Relaxed surfaces of Ti3ZnB4 (P-6m2)

Miller indices refer to the conventional cell with roughly a = 3.0 Å, c = 10.6 Å. A slab's termination, or an adsorbate's site, needn't be the most stable one. Unless it was free, the lattice is the bulk crystal's, which may come from another functional.

A (0001) slab (4 B, 3 Ti and 1 Zn atoms), relaxed in r2SCAN with the first 3 atoms held:
8
Lattice="3.0132 0 0 -1.5066 2.6095 0 0 0 23.2912" pbc="T T F"
Ti 0 0 10.522
B 0 1.74 12.144
B 1.507 0.87 12.155
Ti 0 0 7.357
B 1.507 0.87 8.899
B 0 1.74 8.894
Ti 0 0 13.712
Zn 0 1.74 15.841
